Relaxed crystal structures

Ba2CdTeO6 (Fm-3m), relaxed in HSE06:
{"group": "Fm-3m", "cell": {"a": 8.361}, "sites": [["Ba", "8c", 0.25, 0.25, 0.25], ["Cd", "4a", 0, 0, 0], ["Te", "4b", 0.5, 0.5, 0.5], ["O", "24e", 0.2704, 0, 0]]}
